Relaxed structures from a DFT study of interstitial Zn at the 90° Shockley partial in Si (Fd-3m)

They can include metastable forms and reference structures, such as a clean host or a free molecule. Learned potentials proposed many of the starting structures, and made any amorphous part.

The defect in the dipole's cell (Si576Zn), relaxed in r2SCAN:
577
Lattice="18.8602 -18.9094 0.0129 21.0645 18.9094 -0.0214 0 0 15.3992" pbc="T T T"
Si 19.644 -16.15 0.019
Si 21.831 -15.349 0.02
Si 15.074 -12.998 0.015
Si 21.738 -12.993 0.014
Si 17.294 -12.203 0.017
Si 23.922 -12.164 0.013
Si 10.546 -9.876 0.016
Si 17.261 -9.839 0.013
Si 23.894 -9.824 0.009
Si 19.485 -9.054 0.012
Si 19.513 -6.694 0.012
Si 26.114 -6.711 0
Si 28.33 -5.966 0.024
Si 8.259 -5.887 0.01
Si 15.066 -5.899 0.005
Si 21.738 -5.903 0.009
Si 28.409 -3.621 0.03
Si 15.164 -3.532 0.004
Si 21.837 -3.545 0.01
Si 3.684 -2.758 0.02
Si 17.437 -2.757 0.004
Si 24.063 -2.748 0.001
Si 17.727 -0.407 0.012
Si 1.092 0.397 0.03
Si 20.251 2.748 0.005
Si 34.025 2.702 0.013
Si 7.341 2.791 0.002
Si 13.741 2.895 0.017
Si 29.317 3.403 0.039
Si 22.501 3.544 0.004
Si 36.232 3.547 0.006
Si 15.95 3.606 0.007
Si 29.353 5.808 0.018
Si 16.013 5.942 0.009
Si 22.613 5.902 0.003
Si 31.604 6.628 -0.001
Si 18.224 6.711 0.002
Si 24.858 6.677 0.004
Si 24.891 9.044 0.002
Si 11.643 9.064 -0.01
Si 18.247 9.057 0.005
Si 13.848 9.83 0.024
Si 20.455 9.85 -0.002
Si 27.127 9.823 0.012
Si 20.423 12.205 -0.003
Si 27.103 12.2 0.001
Si 16.022 12.943 -0.008
Si 22.632 12.994 -0.005
Si 22.541 15.353 -0.007
Si 18.111 16.135 -0.009
Si 3.356 -0.399 0.081
Si 7.632 0.428 0.072
Si 13.827 12.164 0.056
Si 30.639 -2.873 0.167
Si 13.344 0.613 0.263
Si 31.312 -0.612 0.739
Si 11.132 0.617 1.256
Si 11.718 -3.427 1.806
Si 33.478 -0.581 1.754
Si 27.594 -0.422 1.83
Si 10.577 2.869 1.76
Si 16.332 -16.145 1.944
Si 18.531 -15.344 1.945
Si 18.426 -12.987 1.939
Si 25.025 -12.959 1.923
Si 13.899 -12.258 1.939
Si 20.633 -12.197 1.937
Si 13.892 -9.866 1.93
Si 20.597 -9.841 1.933
Si 27.187 -9.818 1.907
Si 16.131 -9.064 1.94
Si 29.408 -9.098 1.93
Si 9.43 -9.047 1.942
Si 22.805 -9.042 1.934
Si 29.404 -6.78 1.937
Si 16.163 -6.688 1.942
Si 22.831 -6.691 1.932
Si 9.434 -6.642 1.93
Si 18.408 -5.909 1.939
Si 25.046 -5.908 1.923
Si 11.685 -5.827 1.869
Si 25.137 -3.555 1.918
Si 4.836 -3.537 1.949
Si 18.509 -3.545 1.942
Si 33.776 -2.896 1.949
Si 20.757 -2.752 1.934
Si 27.359 -2.79 1.938
Si 14.054 -2.702 1.908
Si 20.997 -0.398 1.933
Si 23.247 0.401 1.896
Si 37.724 0.404 1.915
Si 23.601 2.744 1.923
Si 4.079 2.76 1.935
Si 16.961 2.756 1.937
Si 32.742 3.376 1.93
Si 19.187 3.547 1.933
Si 25.896 3.494 1.918
Si 6.229 3.608 1.906
Si 12.71 3.731 1.922
Si 32.724 5.792 1.921
Si 19.294 5.902 1.929
Si 25.98 5.869 1.922
Si 12.734 6.039 1.931
Si 14.948 6.741 1.934
Si 21.518 6.698 1.927
Si 8.343 6.769 1.863
Si 28.266 9.022 1.935
Si 14.953 9.068 1.944
Si 21.554 9.058 1.926
Si 17.153 9.848 1.929
Si 23.779 9.845 1.925
Si 17.12 12.19 1.929
Si 23.756 12.21 1.923
Si 19.312 12.989 1.924
Si 25.98 13.006 1.925
Si 19.218 15.34 1.917
Si 21.403 16.143 1.917
Si 21.093 18.503 1.925
Si 31.598 -6.009 2.022
Si 7.059 -2.707 1.957
Si 14.524 -0.373 2.009
Si 4.485 0.414 2.001
Si 16.74 0.402 1.962
Si 30.394 2.638 2.02
Si 28.246 6.62 1.955
Si 31.601 -3.685 2.117
Si 6.796 -0.34 2.107
Si 29.838 0.328 2.318
Si 11.23 -0.342 3.462
Si 34.349 0.364 3.739
Si 9.468 3.685 3.696
Si 26.089 -9.067 3.839
Si 12.775 -9.035 3.846
Si 26.091 -6.739 3.848
Si 12.79 -6.635 3.825
Si 21.847 -3.549 3.849
Si 24.076 -2.759 3.843
Si 10.658 -2.65 3.753
Si 24.288 -0.405 3.816
Si 36.629 -0.41 3.814
Si 1.112 0.405 3.848
Si 26.508 0.376 3.756
Si 34.003 2.716 3.836
Si 13.682 2.783 3.828
Si 22.51 3.546 3.848
Si 36.224 3.539 3.839
Si 22.622 5.908 3.849
Si 9.45 6.009 3.765
Si 24.869 6.686 3.843
Si 24.908 9.061 3.845
Si 20.415 12.194 3.849
Si 27.146 12.249 3.845
Si 22.622 12.985 3.846
Si 22.523 15.342 3.842
Si 18.127 16.145 3.848
Si 19.653 -16.145 3.871
Si 21.837 -15.341 3.871
Si 15.072 -13.006 3.86
Si 21.737 -12.991 3.863
Si 17.294 -12.21 3.862
Si 23.928 -12.192 3.858
Si 10.547 -9.876 3.862
Si 17.264 -9.846 3.859
Si 23.89 -9.849 3.855
Si 19.489 -9.059 3.858
Si 19.519 -6.699 3.857
Si 28.306 -6.036 3.851
Si 15.051 -5.872 3.864
Si 21.743 -5.904 3.855
Si 8.322 -5.807 3.863
Si 28.328 -3.728 3.856
Si 34.84 -3.619 3.894
Si 15.122 -3.495 3.871
Si 8.311 -3.391 3.854
Si 3.659 -2.768 3.865
Si 17.413 -2.743 3.869
Si 3.342 -0.406 3.871
Si 17.7 -0.392 3.93
Si 13.426 0.425 3.901
Si 19.962 0.4 3.886
Si 26.984 2.701 3.868
Si 20.26 2.75 3.858
Si 7.296 2.893 3.857
Si 15.898 3.555 3.857
Si 29.356 5.814 3.909
Si 15.99 5.907 3.859
Si 31.609 6.628 3.852
Si 18.205 6.689 3.852
Si 11.643 6.773 3.853
Si 18.237 9.039 3.851
Si 11.64 9.092 3.861
Si 13.858 9.816 3.878
Si 20.445 9.839 3.852
Si 27.149 9.857 3.851
Si 13.845 12.138 3.91
Si 16.027 12.95 3.867
Si 30.464 -2.873 4.031
Si 29.327 3.414 3.967
Si 7.705 0.603 4.124
Si 29.91 -0.624 4.528
Si 9.908 0.608 5.125
Si 27.69 -0.613 5.502
Si 10.444 2.852 5.628
Si 11.708 -3.437 5.739
Si 33.438 -0.431 5.72
Si 37.74 0.403 5.728
Si 8.357 6.751 5.714
Si 16.312 -16.152 5.791
Si 18.518 -15.353 5.795
Si 18.419 -12.995 5.791
Si 25.024 -12.943 5.797
Si 13.944 -12.206 5.784
Si 20.626 -12.205 5.79
Si 13.916 -9.831 5.77
Si 20.589 -9.85 5.787
Si 27.194 -9.825 5.759
Si 9.429 -9.051 5.788
Si 22.796 -9.057 5.78
Si 29.399 -9.061 5.793
Si 16.151 -9.047 5.782
Si 16.18 -6.681 5.778
Si 22.816 -6.711 5.781
Si 29.396 -6.738 5.8
Si 9.433 -6.65 5.785
Si 31.604 -6.003 5.842
Si 18.424 -5.905 5.781
Si 25.027 -5.94 5.775
Si 11.679 -5.834 5.763
Si 4.822 -3.554 5.781
Si 25.088 -3.605 5.776
Si 18.53 -3.546 5.779
Si 27.298 -2.894 5.763
Si 33.712 -2.796 5.785
Si 7.03 -2.71 5.771
Si 14.013 -2.696 5.819
Si 20.781 -2.75 5.777
Si 21.058 -0.4 5.787
Si 4.322 0.408 5.823
Si 23.301 0.404 5.767
Si 4.082 2.773 5.784
Si 16.946 2.751 5.786
Si 23.596 2.754 5.776
Si 19.18 3.542 5.779
Si 25.872 3.526 5.774
Si 32.864 3.511 5.788
Si 6.238 3.631 5.801
Si 12.657 3.585 5.755
Si 12.702 5.93 5.764
Si 19.29 5.9 5.778
Si 25.97 5.893 5.774
Si 32.787 5.883 5.775
Si 14.914 6.696 5.785
Si 21.518 6.691 5.774
Si 28.227 6.662 5.802
Si 14.937 9.035 5.8
Si 28.257 9.047 5.782
Si 21.553 9.051 5.774
Si 17.145 9.815 5.779
Si 23.779 9.836 5.771
Si 17.125 12.156 5.778
Si 23.751 12.2 5.769
Si 19.31 12.986 5.775
Si 25.973 12.991 5.77
Si 19.228 15.342 5.774
Si 21.414 16.146 5.772
Si 21.132 18.512 5.757
Si 31.586 -3.682 5.897
Si 6.529 -0.375 5.883
Si 14.253 -0.334 5.949
Si 16.571 0.409 5.851
Si 30.64 2.679 5.878
Si 31.251 0.375 6.145
Si 9.814 -0.374 7.309
Si 26.771 0.333 7.518
Si 10.408 -2.683 7.596
Si 24.447 -0.407 7.637
Si 34.528 0.371 7.613
Si 9.464 3.678 7.588
Si 9.441 6.001 7.641
Si 19.649 -16.148 7.721
Si 21.835 -15.346 7.721
Si 15.075 -12.995 7.715
Si 21.742 -12.988 7.715
Si 17.296 -12.201 7.717
Si 23.926 -12.158 7.713
Si 10.549 -9.865 7.715
Si 17.263 -9.836 7.713
Si 23.9 -9.816 7.708
Si 12.785 -9.053 7.697
Si 19.489 -9.051 7.711
Si 26.107 -9.034 7.685
Si 12.813 -6.668 7.675
Si 19.519 -6.69 7.711
Si 26.128 -6.694 7.7
Si 8.26 -5.886 7.709
Si 15.069 -5.897 7.705
Si 21.747 -5.899 7.708
Si 28.34 -5.926 7.721
Si 28.387 -3.579 7.727
Si 34.812 -3.632 7.688
Si 8.186 -3.512 7.699
Si 15.166 -3.531 7.704
Si 21.851 -3.54 7.707
Si 3.687 -2.759 7.722
Si 17.44 -2.756 7.704
Si 24.086 -2.75 7.698
Si 17.731 -0.405 7.71
Si 36.738 -0.41 7.668
Si 1.103 0.4 7.741
Si 19.97 0.399 7.691
Si 20.255 2.748 7.704
Si 27.025 2.694 7.659
Si 34.023 2.706 7.714
Si 7.341 2.791 7.702
Si 13.739 2.894 7.717
Si 29.333 3.438 7.732
Si 22.506 3.544 7.702
Si 15.947 3.607 7.708
Si 36.232 3.55 7.706
Si 29.361 5.832 7.712
Si 16.012 5.942 7.71
Si 22.615 5.903 7.701
Si 31.61 6.644 7.697
Si 11.645 6.744 7.683
Si 18.223 6.712 7.704
Si 24.859 6.68 7.7
Si 24.891 9.046 7.7
Si 11.642 9.067 7.691
Si 18.248 9.057 7.707
Si 13.849 9.826 7.725
Si 27.128 9.824 7.711
Si 20.455 9.85 7.7
Si 20.425 12.205 7.699
Si 27.104 12.2 7.7
Si 16.022 12.942 7.691
Si 22.634 12.994 7.697
Si 22.545 15.353 7.696
Si 18.11 16.134 7.692
Si 3.363 -0.398 7.787
Si 7.631 0.428 7.771
Si 13.828 12.158 7.757
Si 30.604 -2.851 7.852
Si 13.338 0.613 7.963
Si 31.156 -0.605 8.32
Si 11.129 0.618 8.957
Si 33.344 -0.604 9.367
Si 11.718 -3.426 9.505
Si 10.575 2.869 9.461
Si 16.33 -16.146 9.643
Si 18.53 -15.344 9.645
Si 18.426 -12.987 9.639
Si 25.026 -12.957 9.623
Si 13.899 -12.255 9.638
Si 20.633 -12.196 9.637
Si 13.894 -9.863 9.629
Si 20.599 -9.84 9.633
Si 27.186 -9.815 9.607
Si 16.133 -9.062 9.639
Si 29.404 -9.09 9.627
Si 9.431 -9.044 9.642
Si 22.807 -9.039 9.634
Si 29.398 -6.769 9.634
Si 16.166 -6.686 9.641
Si 22.834 -6.688 9.632
Si 9.435 -6.64 9.63
Si 18.412 -5.907 9.637
Si 25.05 -5.904 9.625
Si 11.686 -5.826 9.569
Si 25.142 -3.552 9.625
Si 18.516 -3.543 9.64
Si 33.75 -2.894 9.631
Si 20.768 -2.75 9.63
Si 14.054 -2.702 9.607
Si 21.035 -0.398 9.61
Si 27.624 -0.419 9.558
Si 23.308 0.392 9.56
Si 37.718 0.403 9.619
Si 23.617 2.741 9.616
Si 4.081 2.761 9.635
Si 16.961 2.756 9.635
Si 32.739 3.388 9.627
Si 19.187 3.548 9.63
Si 25.911 3.496 9.606
Si 6.23 3.61 9.606
Si 12.709 3.731 9.621
Si 32.724 5.801 9.618
Si 19.294 5.902 9.628
Si 25.985 5.871 9.613
Si 12.733 6.038 9.63
Si 14.947 6.742 9.635
Si 21.518 6.698 9.625
Si 8.343 6.771 9.562
Si 28.267 9.025 9.636
Si 14.952 9.069 9.646
Si 21.555 9.057 9.626
Si 17.152 9.849 9.63
Si 23.78 9.845 9.624
Si 17.118 12.192 9.629
Si 23.757 12.209 9.624
Si 19.31 12.989 9.624
Si 25.981 13.005 9.626
Si 19.217 15.34 9.616
Si 21.402 16.143 9.617
Si 21.089 18.502 9.629
Si 31.592 -6.009 9.718
Si 4.838 -3.538 9.65
Si 27.358 -2.776 9.654
Si 7.061 -2.708 9.657
Si 14.522 -0.373 9.706
Si 4.491 0.415 9.704
Si 16.737 0.402 9.656
Si 30.389 2.657 9.712
Si 28.25 6.625 9.655
Si 31.577 -3.686 9.787
Si 6.8 -0.34 9.809
Si 29.835 0.355 9.96
Si 11.231 -0.342 11.162
Si 34.256 0.336 11.386
Si 26.494 0.401 11.423
Si 9.468 3.685 11.396
Si 26.089 -9.064 11.539
Si 12.775 -9.035 11.546
Si 12.791 -6.635 11.524
Si 24.078 -2.756 11.548
Si 10.658 -2.65 11.454
Si 24.284 -0.401 11.52
Si 36.572 -0.416 11.488
Si 1.113 0.405 11.546
Si 33.988 2.701 11.528
Si 13.682 2.783 11.527
Si 22.514 3.543 11.538
Si 36.213 3.529 11.536
Si 22.624 5.906 11.544
Si 9.45 6.01 11.464
Si 24.872 6.683 11.538
Si 24.909 9.058 11.543
Si 20.414 12.194 11.548
Si 27.147 12.247 11.547
Si 22.622 12.984 11.546
Si 22.523 15.341 11.542
Si 18.115 16.147 11.54
Si 19.652 -16.146 11.569
Si 21.837 -15.341 11.571
Si 15.065 -13.013 11.558
Si 21.737 -12.99 11.563
Si 17.289 -12.215 11.561
Si 23.928 -12.192 11.558
Si 10.547 -9.876 11.562
Si 17.262 -9.85 11.559
Si 23.89 -9.848 11.556
Si 19.487 -9.06 11.558
Si 19.519 -6.7 11.556
Si 26.091 -6.735 11.552
Si 28.305 -6.03 11.555
Si 15.051 -5.872 11.563
Si 21.744 -5.903 11.555
Si 8.323 -5.808 11.564
Si 28.33 -3.719 11.565
Si 34.824 -3.611 11.579
Si 15.123 -3.495 11.568
Si 21.849 -3.547 11.552
Si 8.312 -3.392 11.555
Si 3.659 -2.768 11.565
Si 17.415 -2.743 11.564
Si 3.343 -0.407 11.57
Si 17.707 -0.393 11.616
Si 13.426 0.425 11.599
Si 19.973 0.399 11.562
Si 20.263 2.749 11.551
Si 26.983 2.715 11.567
Si 7.296 2.893 11.558
Si 15.898 3.555 11.556
Si 29.356 5.814 11.61
Si 15.99 5.907 11.558
Si 31.608 6.629 11.553
Si 18.206 6.69 11.552
Si 11.642 6.774 11.551
Si 18.236 9.04 11.55
Si 11.638 9.093 11.556
Si 13.855 9.82 11.578
Si 20.445 9.838 11.551
Si 27.15 9.854 11.553
Si 13.839 12.144 11.61
Si 16.019 12.957 11.563
Si 30.462 -2.85 11.712
Si 29.328 3.414 11.669
Si 7.708 0.603 11.825
Si 29.891 -0.588 12.163
Si 9.909 0.609 12.826
Si 27.61 -0.604 13.205
Si 10.446 2.853 13.328
Si 11.708 -3.437 13.439
Si 33.412 -0.442 13.418
Si 37.712 0.396 13.403
Si 8.356 6.749 13.414
Si 21.115 18.51 13.442
Si 16.305 -16.156 13.486
Si 18.512 -15.357 13.492
Si 18.415 -12.998 13.49
Si 25.023 -12.944 13.496
Si 13.939 -12.213 13.483
Si 20.623 -12.208 13.489
Si 20.586 -9.853 13.486
Si 13.913 -9.836 13.47
Si 27.193 -9.827 13.459
Si 9.428 -9.054 13.489
Si 16.148 -9.051 13.481
Si 22.793 -9.061 13.48
Si 29.4 -9.067 13.491
Si 9.433 -6.652 13.486
Si 16.177 -6.684 13.477
Si 22.81 -6.715 13.483
Si 29.395 -6.747 13.499
Si 31.596 -5.996 13.543
Si 18.421 -5.907 13.48
Si 25.019 -5.944 13.478
Si 11.679 -5.835 13.463
Si 4.821 -3.554 13.48
Si 25.08 -3.609 13.484
Si 18.525 -3.548 13.477
Si 27.292 -2.901 13.478
Si 20.774 -2.752 13.476
Si 33.711 -2.8 13.484
Si 7.029 -2.711 13.471
Si 14.014 -2.697 13.517
Si 21.035 -0.4 13.477
Si 4.324 0.407 13.522
Si 16.579 0.408 13.543
Si 23.262 0.411 13.452
Si 16.949 2.75 13.483
Si 4.082 2.772 13.483
Si 23.586 2.756 13.474
Si 19.184 3.54 13.474
Si 25.858 3.529 13.471
Si 32.859 3.498 13.487
Si 6.237 3.63 13.501
Si 12.658 3.586 13.454
Si 12.703 5.931 13.462
Si 19.292 5.899 13.475
Si 25.967 5.894 13.474
Si 32.782 5.872 13.474
Si 14.914 6.698 13.484
Si 21.52 6.689 13.471
Si 28.227 6.654 13.506
Si 14.936 9.038 13.499
Si 21.554 9.049 13.473
Si 28.257 9.041 13.485
Si 17.144 9.819 13.477
Si 23.78 9.833 13.47
Si 17.121 12.161 13.474
Si 23.751 12.197 13.468
Si 19.307 12.988 13.471
Si 25.973 12.99 13.469
Si 19.22 15.345 13.467
Si 21.408 16.146 13.468
Si 31.583 -3.672 13.578
Si 6.531 -0.375 13.583
Si 14.258 -0.334 13.646
Si 30.635 2.668 13.586
Si 31.22 0.355 13.871
Si 9.815 -0.374 15.009
Zn 29.106 -0.777 15.087
Si 26.591 0.354 15.22
Si 10.408 -2.683 15.296
Si 34.534 0.369 15.303
Si 9.465 3.678 15.287
Si 9.442 6.001 15.341
Si 12.782 -9.059 15.397
Si 26.101 -9.046 15.385
Si 12.811 -6.672 15.374
Si 34.813 -3.631 15.39
Si 8.186 -3.513 15.398
Si 24.321 -0.393 15.364
Si 36.741 -0.409 15.358
Si 19.963 0.399 15.393
Si 26.982 2.693 15.366
Si 11.646 6.742 15.382
